Relaxed structures from a DFT study of C on N's site next to O on N's site in Si3N4 (P63/m)

They can include metastable forms and reference structures, such as a clean host or a free molecule. Learned potentials proposed many of the starting structures, and made any amorphous part.

A periodic cell (CN94OSi72, charge +2), relaxed in HSE06:
168
Lattice="0 -13.1593 0 11.3963 -6.5797 0 -3.7988 6.5797 11.6104" pbc="T T T"
C 7.596 -8.773 0.072
Si 7.401 -10.574 0.636
Si 9.254 -8.041 0.636
Si 6.134 -7.703 0.636
N 8.614 -15.324 0.73
Si 5.387 -14.692 0.735
Si 10.02 -14.314 0.726
N 5.185 -12.97 0.741
N 1.365 -11.196 0.729
N 8.987 -11.234 0.718
Si -0.213 -10.484 0.726
N -0.001 -8.773 0.725
N 4.77 -8.746 0.718
Si 1.587 -8.101 0.726
N 1.415 -6.378 0.729
N 9.033 -6.339 0.718
N 5.168 -4.586 0.741
Si 3.575 -3.9 0.735
N 1.041 -2.183 0.741
N 3.798 -2.193 0.734
Si 2.431 -1.147 0.735
N 6.585 -10.919 2.136
N 9.961 -8.576 2.136
N 6.244 -6.824 2.136
N 10.382 -17.56 2.184
Si 7.809 -15.825 2.181
N 6.222 -15.136 2.187
N 2.398 -13.362 2.187
N 9.991 -13.371 2.184
Si 5.168 -11.997 2.164
Si 9.818 -11.658 2.17
Si 2.202 -11.642 2.181
N 3.796 -10.962 2.177
Si 3.987 -9.254 2.17
N 2.417 -8.547 2.184
Si 1.382 -5.431 2.181
Si 8.985 -5.407 2.17
Si 6.019 -5.058 2.164
N -0.004 -4.39 2.177
N 2.774 -4.401 2.186
N 7.601 -4.387 2.177
Si 0.207 -2.684 2.164
N 8.609 -15.331 3.635
Si 5.39 -14.674 3.633
Si 10.016 -14.319 3.634
N 5.241 -12.94 3.618
N 1.374 -11.197 3.635
N 8.973 -11.168 3.62
Si 7.387 -10.558 3.606
Si -0.206 -10.484 3.634
N -0.001 -8.773 3.636
N 4.834 -8.768 3.62
O 7.597 -8.773 3.552
Si 1.584 -8.095 3.634
Si 9.248 -8.062 3.606
Si 6.156 -7.698 3.606
N 1.411 -6.371 3.635
N 8.982 -6.383 3.62
N 5.166 -4.65 3.618
Si 3.589 -3.911 3.633
N 0.986 -2.149 3.618
Si 2.414 -1.154 3.633
N 3.798 -2.193 3.655
Si 5.175 -12.002 5.072
Si 2.209 -11.648 5.084
N 3.8 -10.967 5.076
N 6.578 -10.954 5.055
Si 4.004 -9.255 5.085
N 2.431 -8.544 5.078
N -1.415 -6.782 5.078
N 6.217 -6.8 5.055
Si 1.384 -5.422 5.084
Si 8.975 -5.42 5.085
Si -1.585 -5.064 5.085
Si 6.011 -5.061 5.072
N -0.001 -4.384 5.076
N 2.779 -4.386 5.093
N 7.595 -4.388 5.076
Si 0.208 -2.675 5.072
Si 7.801 -2.669 5.084
N -1.402 -1.985 5.055
N 6.206 -1.979 5.094
N 2.408 -0.214 5.094
N -1.018 2.166 5.078
N 8.597 -15.322 6.536
N 5.223 -12.949 6.524
N 1.372 -11.211 6.536
N 8.969 -11.187 6.526
Si -0.209 -10.491 6.532
Si 7.392 -10.486 6.526
N -0.001 -8.773 6.527
N 4.819 -8.754 6.526
N 7.597 -8.773 6.473
Si 1.591 -8.094 6.532
Si 9.183 -8.094 6.526
Si -1.385 -7.734 6.532
Si 6.216 -7.739 6.526
N 1.424 -6.364 6.536
N 9.002 -6.377 6.525
N 5.167 -4.629 6.524
Si 3.593 -3.912 6.547
N 1.004 -2.161 6.524
Si 5.388 -1.512 6.547
Si 2.412 -1.157 6.547
N 3.798 -2.193 6.644
Si 5.178 -11.997 7.973
N 3.802 -10.965 7.979
N 6.579 -10.982 7.97
Si 4.01 -9.248 7.982
N 2.429 -8.55 7.977
N -1.409 -6.78 7.977
N 6.193 -6.787 7.971
Si 1.368 -5.426 7.989
Si -1.595 -5.062 7.982
Si 6.014 -5.067 7.973
N -0.004 -4.383 7.979
N 2.781 -4.372 8.016
N 7.595 -4.39 7.979
Si 0.201 -2.675 7.973
Si 7.813 -2.681 7.989
N -1.378 -1.971 7.971
N 6.193 -1.984 8.016
N 2.419 -0.223 8.016
Si -2.418 1.15 7.982
Si 2.213 1.528 7.989
N -1.023 2.17 7.977
Si 7.386 -10.482 9.425
N -0.001 -8.773 9.434
N 7.597 -8.773 9.405
N 4.816 -8.745 9.43
Si 1.587 -8.117 9.426
Si -1.364 -7.726 9.426
Si 6.221 -7.736 9.425
N 1.366 -6.4 9.415
N -2.434 -4.615 9.43
N 5.188 -4.601 9.435
N 1.018 -2.194 9.435
Si -2.214 -1.521 9.425
N -2.385 0.2 9.43
N 5.188 0.215 9.435
N 1.371 2.016 9.415
Si -0.227 2.683 9.426
N -2.74 4.384 9.415
Si 3.583 -4 9.489
Si 5.47 -1.475 9.489
Si 2.34 -1.104 9.489
N 3.798 -2.193 10.021
Si 5.171 -11.966 10.88
N 6.577 -10.969 10.876
N 3.791 -10.943 10.883
Si 4.012 -9.229 10.885
N 2.422 -8.544 10.887
N -1.411 -6.789 10.887
N 6.204 -6.792 10.877
Si 1.321 -5.488 10.877
Si -1.612 -5.07 10.885
Si 6.043 -5.076 10.881
N 2.767 -4.563 10.868
N -0.017 -4.404 10.883
N 7.62 -4.391 10.883
Si 0.179 -2.697 10.881
N -1.388 -1.978 10.876
N 6.366 -1.901 10.868
N 2.261 -0.116 10.868
Si -2.402 1.139 10.885
Si 2.183 1.599 10.878
N -1.014 2.173 10.887
Si -3.507 3.889 10.878

A periodic cell (CN94OSi72, charge +1, net moment 1 μB), relaxed in HSE06:
168
Lattice="0 -13.1593 0 11.3963 -6.5797 0 -3.7988 6.5797 11.6104" pbc="T T T"
N 8.619 -15.332 0.728
Si 5.391 -14.681 0.728
Si 10.02 -14.319 0.716
N 5.211 -12.959 0.734
N 1.371 -11.196 0.725
N 8.962 -11.209 0.728
Si -0.207 -10.492 0.716
Si 7.382 -10.489 0.729
N 7.595 -8.775 0.729
N 4.811 -8.748 0.729
Si 1.592 -8.094 0.713
Si 9.185 -8.101 0.723
Si 6.218 -7.732 0.726
N 1.412 -6.374 0.686
N 9.004 -6.376 0.723
N 5.171 -4.61 0.724
Si 3.59 -3.904 0.716
N 1.018 -2.168 0.725
N 3.8 -2.19 0.725
Si 2.42 -1.152 0.725
N 0.003 -8.777 0.767
Si 1.366 -5.398 2.115
N 10.369 -17.564 2.173
Si 7.804 -15.839 2.169
N 6.229 -15.13 2.182
N 2.383 -13.363 2.181
N 10.025 -13.374 2.185
Si 5.185 -12.018 2.184
Si 2.216 -11.644 2.167
Si 9.804 -11.631 2.175
N 3.804 -10.979 2.184
N 6.576 -10.985 2.182
Si 4.023 -9.272 2.174
N 2.409 -8.604 2.17
N 10.017 -8.543 2.177
N 6.19 -6.784 2.179
Si 8.956 -5.436 2.17
Si 5.996 -5.062 2.177
N -0.016 -4.368 2.151
N 2.78 -4.404 2.167
N 7.591 -4.387 2.179
Si 0.205 -2.656 2.173
N 8.635 -15.35 3.629
Si 5.386 -14.687 3.631
Si 9.961 -14.283 3.629
N 5.211 -12.964 3.633
N 1.375 -11.164 3.628
N 8.965 -11.207 3.63
Si -0.233 -10.594 3.626
Si 7.381 -10.487 3.631
O -0.029 -8.828 3.628
N 4.808 -8.751 3.629
N 7.593 -8.774 3.63
Si 1.624 -8.175 3.628
Si 9.182 -8.1 3.627
Si 6.215 -7.732 3.629
C 1.342 -6.405 3.629
N 9.005 -6.373 3.625
N 5.161 -4.614 3.629
Si 3.576 -3.909 3.629
N 1.014 -2.173 3.628
N 3.795 -2.196 3.628
Si 2.418 -1.156 3.629
Si 5.184 -12.018 5.082
Si 2.216 -11.644 5.089
N 3.804 -10.979 5.076
N 6.575 -10.986 5.081
Si 4.023 -9.272 5.084
N 2.409 -8.604 5.087
N -1.372 -6.794 5.072
N 6.19 -6.784 5.08
Si 1.366 -5.398 5.143
Si 8.956 -5.436 5.079
Si -1.592 -5.051 5.084
Si 5.996 -5.062 5.081
N -0.016 -4.368 5.107
N 2.78 -4.404 5.09
N 7.591 -4.387 5.075
Si 0.206 -2.656 5.084
Si 7.803 -2.679 5.09
N -1.38 -1.964 5.077
N 6.229 -1.97 5.08
N 2.383 -0.204 5.077
N -1.027 2.176 5.079
N 8.619 -15.331 6.529
N 5.21 -12.959 6.533
N 1.372 -11.195 6.53
N 8.961 -11.209 6.531
Si -0.205 -10.491 6.536
Si 7.381 -10.49 6.534
N 0.003 -8.776 6.487
N 7.595 -8.776 6.533
N 4.811 -8.749 6.53
Si 1.593 -8.093 6.543
Si 9.184 -8.102 6.53
Si -1.376 -7.739 6.541
Si 6.218 -7.732 6.532
N 9.005 -6.376 6.524
N 5.171 -4.611 6.534
Si 3.59 -3.904 6.542
N 1.017 -2.168 6.532
N 3.8 -2.191 6.531
Si 5.391 -1.521 6.535
Si 2.42 -1.152 6.533
N 1.411 -6.374 6.572
Si 5.178 -12.009 7.983
N 3.799 -10.967 7.979
N 6.575 -10.984 7.984
Si 4.011 -9.254 7.985
N 2.425 -8.553 7.987
N -1.401 -6.786 7.981
N 6.192 -6.784 7.982
Si 1.383 -5.424 8.013
Si -1.589 -5.061 7.984
Si 6.007 -5.06 7.985
N 0.001 -4.387 7.992
N 2.78 -4.4 7.992
N 7.599 -4.385 7.976
Si 0.213 -2.672 7.984
Si 7.809 -2.672 7.986
N -1.375 -1.976 7.977
N 6.227 -1.971 7.984
N 2.394 -0.204 7.983
Si -2.421 1.154 7.972
Si 2.211 1.517 7.986
N -1.019 2.178 7.976
Si 7.385 -10.488 9.432
N 0.003 -8.771 9.421
N 4.818 -8.752 9.434
N 7.598 -8.774 9.444
Si 1.593 -8.099 9.44
Si -1.377 -7.733 9.435
Si 6.22 -7.733 9.432
N -2.428 -4.615 9.433
N 5.171 -4.613 9.437
Si 3.588 -3.905 9.441
N 1.018 -2.17 9.435
N 3.8 -2.192 9.437
Si -2.207 -1.522 9.427
Si 5.39 -1.52 9.435
Si 2.421 -1.153 9.435
N -2.387 0.202 9.415
N 5.209 0.204 9.434
N 1.373 1.969 9.432
Si -0.208 2.675 9.428
N -2.778 4.409 9.433
N 1.411 -6.377 9.453
Si 5.176 -12.007 10.881
N 3.8 -10.966 10.886
N 6.577 -10.983 10.886
Si 4.011 -9.253 10.882
N 2.428 -8.552 10.889
N -1.404 -6.784 10.885
N 6.197 -6.787 10.887
Si 1.38 -5.427 10.898
Si -1.588 -5.062 10.881
Si 6.009 -5.061 10.884
N 0 -4.387 10.894
N 2.777 -4.403 10.891
N 7.599 -4.386 10.877
Si 0.212 -2.673 10.883
Si 7.81 -2.671 10.884
N -1.376 -1.975 10.88
N 6.224 -1.972 10.886
N 2.392 -0.204 10.887
Si -2.416 1.156 10.855
Si 2.209 1.519 10.884
N -1.018 2.18 10.875

A periodic cell (CN94OSi72), relaxed in HSE06:
168
Lattice="0 -13.1593 0 11.3963 -6.5797 0 -3.7988 6.5797 11.6104" pbc="T T T"
N 8.619 -15.342 0.721
Si 5.397 -14.681 0.727
Si 10.011 -14.315 0.717
N 5.219 -12.958 0.73
N 1.368 -11.202 0.725
N 8.965 -11.199 0.725
Si -0.208 -10.489 0.72
Si 7.386 -10.488 0.728
N 4.812 -8.752 0.729
N 7.596 -8.773 0.73
Si 1.59 -8.093 0.726
Si 9.187 -8.101 0.726
Si 6.216 -7.733 0.729
N 1.418 -6.376 0.695
N 9.003 -6.375 0.724
N 5.168 -4.607 0.725
Si 3.582 -3.899 0.725
N 1.018 -2.16 0.723
N 3.806 -2.185 0.719
Si 2.423 -1.15 0.725
N -0.005 -8.774 0.761
N -0.012 -4.366 2.137
N 10.372 -17.567 2.174
Si 7.819 -15.833 2.177
N 6.237 -15.129 2.182
N 2.391 -13.364 2.18
N 9.975 -13.374 2.17
Si 5.189 -12.019 2.183
Si 2.215 -11.644 2.171
Si 9.814 -11.632 2.174
N 3.808 -10.985 2.183
N 6.58 -10.985 2.181
Si 4.013 -9.275 2.173
N 2.401 -8.636 2.163
N 10.021 -8.537 2.178
N 6.188 -6.782 2.179
Si 1.367 -5.434 2.172
Si 8.959 -5.433 2.173
Si 5.995 -5.058 2.179
N 2.767 -4.38 2.162
N 7.592 -4.385 2.18
Si 0.21 -2.667 2.173
N 8.663 -15.348 3.629
Si 5.389 -14.69 3.63
Si 10.024 -14.273 3.628
N 5.219 -12.966 3.631
N 1.369 -11.187 3.629
N 8.973 -11.195 3.629
Si -0.226 -10.573 3.627
Si 7.39 -10.488 3.63
O -0.019 -8.843 3.628
N 4.804 -8.753 3.629
N 7.593 -8.772 3.63
Si 1.677 -8.083 3.629
Si 9.185 -8.099 3.628
Si 6.21 -7.733 3.629
C 1.315 -6.412 3.629
N 9.003 -6.372 3.627
N 5.16 -4.611 3.629
Si 3.563 -3.916 3.629
N 1.012 -2.166 3.63
N 3.799 -2.196 3.629
Si 2.42 -1.159 3.63
Si 5.189 -12.019 5.08
Si 2.215 -11.644 5.087
N 3.807 -10.985 5.077
N 6.579 -10.985 5.08
Si 4.013 -9.275 5.084
N 2.402 -8.636 5.095
N -1.422 -6.793 5.086
N 6.187 -6.782 5.08
Si 1.367 -5.434 5.087
Si 8.959 -5.433 5.08
Si -1.582 -5.052 5.084
Si 5.995 -5.057 5.079
N -0.013 -4.365 5.123
N 2.767 -4.38 5.096
N 7.593 -4.385 5.075
Si 0.21 -2.667 5.086
Si 7.82 -2.674 5.081
N -1.376 -1.958 5.079
N 6.238 -1.969 5.078
N 2.391 -0.205 5.079
N -1.024 2.172 5.08
N 8.619 -15.341 6.535
N 5.218 -12.958 6.533
N 1.369 -11.201 6.533
N 8.964 -11.2 6.533
Si -0.208 -10.488 6.535
Si 7.385 -10.489 6.533
N -0.004 -8.773 6.493
N 4.813 -8.754 6.529
N 7.595 -8.773 6.533
Si 1.59 -8.092 6.531
Si 9.186 -8.101 6.53
Si -1.385 -7.735 6.539
Si 6.216 -7.733 6.53
N 9.003 -6.375 6.528
N 5.168 -4.607 6.533
Si 3.582 -3.899 6.534
N 1.017 -2.159 6.537
N 3.806 -2.185 6.538
Si 5.397 -1.522 6.533
Si 2.423 -1.151 6.535
N 1.418 -6.375 6.563
Si 5.178 -12.008 7.982
N 3.799 -10.968 7.979
N 6.576 -10.983 7.984
Si 4.006 -9.254 7.982
N 2.421 -8.556 7.984
N -1.408 -6.784 7.983
N 6.186 -6.784 7.981
Si 1.385 -5.425 7.996
Si -1.588 -5.059 7.983
Si 6.003 -5.059 7.982
N 0.002 -4.386 7.998
N 2.78 -4.395 7.991
N 7.596 -4.389 7.979
Si 0.213 -2.672 7.984
Si 7.81 -2.676 7.987
N -1.376 -1.973 7.98
N 6.229 -1.971 7.986
N 2.397 -0.203 7.987
Si -2.421 1.153 7.978
Si 2.209 1.517 7.986
N -1.02 2.178 7.978
Si 7.385 -10.486 9.433
N 0.002 -8.77 9.421
N 4.816 -8.755 9.431
N 7.596 -8.772 9.442
Si 1.593 -8.097 9.435
Si -1.378 -7.732 9.435
Si 6.216 -7.733 9.431
N 1.414 -6.374 9.447
N -2.429 -4.613 9.434
N 5.171 -4.611 9.435
Si 3.587 -3.904 9.438
N 1.016 -2.168 9.437
N 3.8 -2.19 9.44
Si -2.208 -1.52 9.432
Si 5.391 -1.521 9.436
Si 2.42 -1.152 9.437
N -2.386 0.204 9.422
N 5.21 0.204 9.434
N 1.371 1.968 9.434
Si -0.211 2.676 9.431
N -2.778 4.407 9.435
Si 5.175 -12.007 10.882
N 3.797 -10.969 10.883
N 6.577 -10.984 10.886
Si 4.009 -9.257 10.881
N 2.429 -8.552 10.885
N -1.402 -6.782 10.883
N 6.188 -6.786 10.882
Si 1.381 -5.426 10.893
Si -1.589 -5.061 10.882
Si 6.01 -5.059 10.885
N 0 -4.387 10.895
N 2.778 -4.401 10.889
N 7.6 -4.387 10.873
Si 0.208 -2.672 10.886
Si 7.812 -2.673 10.887
N -1.38 -1.978 10.883
N 6.225 -1.97 10.887
N 2.389 -0.204 10.889
Si -2.414 1.153 10.873
Si 2.204 1.519 10.887
N -1.019 2.184 10.877

A periodic cell (CN94OSi72, charge +2), relaxed in DD-r2SCAN (24.8% exact exchange):
168
Lattice="0 -13.1054 0 11.3496 -6.5527 0 -3.7832 6.5527 11.5686" pbc="T T T"
C 7.565 -8.737 0.084
Si 7.373 -10.535 0.634
Si 9.218 -8.005 0.634
Si 6.105 -7.672 0.634
N 8.576 -15.262 0.725
Si 5.364 -14.629 0.73
Si 9.977 -14.257 0.722
N 5.164 -12.914 0.737
N 1.361 -11.152 0.725
N 8.952 -11.19 0.714
Si -0.21 -10.442 0.722
N -0.001 -8.737 0.721
N 4.748 -8.712 0.714
Si 1.579 -8.066 0.722
N 1.409 -6.35 0.725
N 8.996 -6.31 0.714
N 5.149 -4.569 0.737
Si 3.564 -3.885 0.73
N 1.033 -2.176 0.737
N 3.782 -2.185 0.729
Si 2.418 -1.145 0.73
N 6.56 -10.874 2.128
N 9.918 -8.54 2.128
N 6.218 -6.798 2.128
N 10.34 -17.487 2.175
Si 7.774 -15.76 2.171
N 6.194 -15.073 2.177
N 2.388 -13.31 2.177
N 9.95 -13.319 2.175
Si 5.148 -11.947 2.155
Si 2.193 -11.597 2.171
Si 9.778 -11.613 2.161
N 3.78 -10.918 2.168
Si 3.968 -9.216 2.161
N 2.405 -8.512 2.175
Si 1.379 -5.407 2.171
Si 8.949 -5.383 2.161
Si 5.995 -5.039 2.155
N -0.004 -4.372 2.168
N 2.764 -4.382 2.177
N 7.569 -4.369 2.168
Si 0.204 -2.673 2.155
O 7.565 -8.737 3.54
N 8.572 -15.27 3.621
Si 5.366 -14.612 3.618
Si 9.973 -14.263 3.619
N 5.218 -12.885 3.604
N 1.37 -11.152 3.62
N 8.938 -11.122 3.605
Si 7.359 -10.514 3.591
Si -0.203 -10.442 3.619
N -0.001 -8.737 3.621
N 4.813 -8.734 3.605
Si 1.576 -8.06 3.619
Si 9.207 -8.028 3.591
Si 6.13 -7.67 3.592
N 8.944 -6.356 3.605
N 1.404 -6.343 3.62
N 5.147 -4.631 3.604
Si 3.577 -3.896 3.618
N 3.782 -2.185 3.639
N 0.981 -2.143 3.604
Si 2.403 -1.151 3.618
N 6.553 -10.908 5.035
N 6.192 -6.775 5.035
N -1.399 -1.977 5.035
Si 5.156 -11.951 5.052
Si 2.2 -11.603 5.064
N 3.784 -10.922 5.056
Si 3.985 -9.217 5.065
N 2.418 -8.508 5.058
N -1.409 -6.756 5.058
Si 1.38 -5.398 5.064
Si 8.94 -5.396 5.065
Si -1.578 -5.045 5.065
Si 5.987 -5.044 5.052
N -0.002 -4.366 5.056
N 2.769 -4.368 5.074
N 7.563 -4.371 5.056
Si 0.204 -2.664 5.052
Si 7.766 -2.658 5.064
N 6.179 -1.97 5.074
N 2.398 -0.216 5.074
N -1.013 2.158 5.058
N 7.565 -8.737 6.448
N 8.56 -15.262 6.511
N 5.201 -12.894 6.499
N 1.369 -11.167 6.511
N 8.934 -11.143 6.5
Si -0.206 -10.449 6.506
Si 7.363 -10.444 6.501
N -0.001 -8.737 6.502
N 4.797 -8.719 6.5
Si 1.583 -8.059 6.506
Si 9.144 -8.059 6.501
Si -1.381 -7.704 6.506
Si 6.188 -7.709 6.501
N 1.418 -6.337 6.511
N 8.965 -6.349 6.5
N 5.148 -4.612 6.499
Si 3.58 -3.896 6.522
N 0.997 -2.154 6.499
Si 5.365 -1.504 6.522
Si 2.401 -1.154 6.522
N 3.782 -2.185 6.616
Si 5.158 -11.946 7.943
N 3.786 -10.921 7.949
N 6.553 -10.935 7.94
N 2.417 -8.514 7.946
N -1.403 -6.755 7.947
N 6.168 -6.762 7.94
Si 5.99 -5.049 7.943
N -0.004 -4.366 7.949
N 7.564 -4.373 7.949
Si 0.197 -2.665 7.943
N -1.375 -1.962 7.94
N -1.017 2.163 7.946
Si 3.99 -9.21 7.951
Si 1.364 -5.403 7.959
Si -1.588 -5.044 7.951
N 2.772 -4.354 7.986
Si 7.778 -2.67 7.959
N 6.166 -1.975 7.986
N 2.409 -0.225 7.986
Si -2.406 1.147 7.951
Si 2.204 1.519 7.959
Si 7.358 -10.44 9.389
N -0.001 -8.737 9.398
N 4.794 -8.711 9.394
N 7.565 -8.737 9.37
Si 1.579 -8.08 9.391
Si -1.361 -7.697 9.391
Si 6.194 -7.707 9.39
N 1.36 -6.371 9.38
N -2.422 -4.598 9.394
N 5.169 -4.583 9.4
N 1.011 -2.186 9.4
Si -2.206 -1.512 9.389
N -2.376 0.202 9.394
N 5.166 0.216 9.4
N 1.367 2.006 9.38
Si -0.222 2.671 9.391
N -2.731 4.364 9.38
Si 3.571 -3.984 9.452
Si 5.446 -1.467 9.453
Si 2.329 -1.102 9.453
N 3.782 -2.185 9.973
Si 5.151 -11.915 10.84
N 3.775 -10.899 10.842
N 6.552 -10.923 10.836
Si 3.992 -9.19 10.844
N 2.41 -8.507 10.846
N -1.406 -6.764 10.846
N 6.179 -6.767 10.836
Si 1.318 -5.463 10.837
Si -1.605 -5.053 10.844
Si 6.02 -5.058 10.84
N 2.758 -4.543 10.827
N -0.017 -4.387 10.842
N 7.589 -4.374 10.842
Si 0.175 -2.686 10.84
N -1.385 -1.97 10.836
N 6.336 -1.892 10.827
N 2.251 -0.119 10.827
Si -2.39 1.136 10.844
Si 2.174 1.589 10.837
N -1.007 2.165 10.846
Si -3.496 3.874 10.837

A periodic cell (CN94OSi72, charge +1, net moment 1 μB), relaxed in DD-r2SCAN (24.8% exact exchange):
168
Lattice="0 -13.1054 0 11.3496 -6.5527 0 -3.7832 6.5527 11.5686" pbc="T T T"
N 8.581 -15.27 0.725
Si 5.368 -14.617 0.725
Si 9.977 -14.261 0.714
N 5.189 -12.903 0.731
N 1.367 -11.151 0.722
N 8.927 -11.163 0.725
Si -0.204 -10.449 0.714
Si 7.354 -10.445 0.726
N 4.788 -8.713 0.725
N 7.564 -8.738 0.726
Si 1.584 -8.058 0.711
Si 9.145 -8.064 0.72
Si 6.19 -7.702 0.723
N 1.405 -6.345 0.683
N 8.967 -6.346 0.72
N 5.151 -4.592 0.72
Si 3.578 -3.887 0.713
N 1.011 -2.16 0.722
N 3.784 -2.181 0.721
Si 2.408 -1.148 0.721
N 0.002 -8.74 0.764
Si 1.361 -5.372 2.106
N -0.017 -4.35 2.144
N 10.327 -17.489 2.166
Si 7.768 -15.773 2.16
N 6.201 -15.066 2.174
N 2.373 -13.31 2.172
N 9.983 -13.322 2.178
Si 5.165 -11.966 2.176
Si 2.207 -11.598 2.159
Si 9.764 -11.585 2.167
N 3.787 -10.934 2.176
N 6.55 -10.939 2.173
Si 4.003 -9.233 2.165
N 2.395 -8.568 2.162
N 9.973 -8.506 2.169
N 6.163 -6.758 2.17
Si 8.92 -5.411 2.162
Si 5.972 -5.043 2.169
N 2.77 -4.383 2.158
N 7.559 -4.369 2.17
Si 0.201 -2.644 2.165
N 8.597 -15.289 3.615
Si 5.362 -14.623 3.617
Si 9.917 -14.227 3.615
N 5.189 -12.908 3.619
N 8.929 -11.161 3.616
N 1.37 -11.119 3.614
Si -0.23 -10.548 3.613
Si 7.353 -10.444 3.617
O -0.029 -8.79 3.614
N 4.785 -8.716 3.616
N 7.562 -8.738 3.617
Si 1.615 -8.141 3.615
Si 9.142 -8.063 3.613
Si 6.187 -7.702 3.615
C 1.337 -6.376 3.615
N 8.967 -6.344 3.611
N 5.141 -4.595 3.615
Si 3.564 -3.892 3.615
N 1.007 -2.165 3.615
N 3.779 -2.186 3.615
Si 2.405 -1.153 3.615
Si 5.164 -11.966 5.063
Si 2.207 -11.598 5.07
N 3.787 -10.934 5.057
N 6.55 -10.939 5.062
Si 4.003 -9.233 5.065
N 2.396 -8.568 5.068
N -1.367 -6.769 5.052
N 6.163 -6.758 5.061
Si 1.361 -5.371 5.125
Si 8.921 -5.411 5.06
Si -1.586 -5.033 5.065
Si 5.972 -5.043 5.062
N -0.017 -4.35 5.088
N 2.77 -4.383 5.072
N 7.559 -4.369 5.057
Si 7.768 -2.667 5.071
Si 0.201 -2.645 5.065
N -1.377 -1.954 5.058
N 6.201 -1.96 5.061
N 2.373 -0.205 5.058
N -1.022 2.17 5.059
N 8.581 -15.269 6.505
N 5.188 -12.902 6.509
N 8.926 -11.163 6.507
N 1.368 -11.15 6.506
Si -0.203 -10.448 6.511
Si 7.353 -10.447 6.51
N 0.002 -8.739 6.463
N 4.789 -8.714 6.506
N 7.563 -8.739 6.509
Si 1.585 -8.057 6.519
Si 9.145 -8.065 6.506
Si -1.373 -7.708 6.516
Si 6.19 -7.702 6.508
N 1.405 -6.345 6.548
N 8.967 -6.347 6.5
N 5.151 -4.592 6.51
Si 3.577 -3.887 6.518
N 1.01 -2.159 6.508
N 3.784 -2.181 6.507
Si 5.367 -1.512 6.51
Si 2.408 -1.148 6.509
N 3.783 -10.922 7.95
N 7.567 -4.366 7.947
N -1.372 -1.966 7.948
Si -2.41 1.152 7.943
N -1.014 2.171 7.946
Si 5.157 -11.957 7.954
N 6.549 -10.937 7.955
Si 3.99 -9.215 7.956
N 2.411 -8.517 7.957
N -1.396 -6.761 7.951
N 6.166 -6.758 7.953
Si 1.378 -5.399 7.984
Si -1.582 -5.043 7.955
Si 5.983 -5.041 7.956
N 0 -4.368 7.963
N 2.77 -4.38 7.963
Si 0.208 -2.66 7.955
Si 7.774 -2.66 7.957
N 6.198 -1.961 7.954
N 2.384 -0.205 7.954
Si 2.202 1.509 7.957
Si 7.357 -10.445 9.398
N 0.002 -8.735 9.386
N 4.795 -8.717 9.399
N 7.566 -8.737 9.409
Si 1.585 -8.062 9.406
Si -1.374 -7.703 9.401
Si 6.192 -7.703 9.397
N 1.404 -6.348 9.419
N -2.417 -4.596 9.398
N 5.152 -4.595 9.402
Si 3.576 -3.888 9.407
N 1.011 -2.162 9.4
N 3.784 -2.182 9.402
Si -2.2 -1.512 9.392
Si 5.366 -1.511 9.4
Si 2.409 -1.149 9.401
N -2.378 0.205 9.38
N 5.186 0.206 9.399
N 1.369 1.96 9.398
Si -0.205 2.664 9.394
N -2.77 4.39 9.399
Si 5.156 -11.955 10.842
N 3.783 -10.92 10.846
N 6.551 -10.936 10.846
Si 3.991 -9.214 10.843
N 2.415 -8.516 10.85
N -1.398 -6.758 10.845
N 6.171 -6.761 10.847
Si -1.582 -5.043 10.841
Si 5.984 -5.042 10.845
N 7.567 -4.368 10.837
Si 0.207 -2.661 10.843
Si 7.774 -2.659 10.844
N -1.373 -1.965 10.841
N 6.196 -1.962 10.847
N 2.382 -0.205 10.847
Si -2.405 1.154 10.816
Si 2.2 1.511 10.844
N -1.013 2.173 10.836
Si 1.376 -5.402 10.858
N -0.001 -4.368 10.854
N 2.767 -4.383 10.851
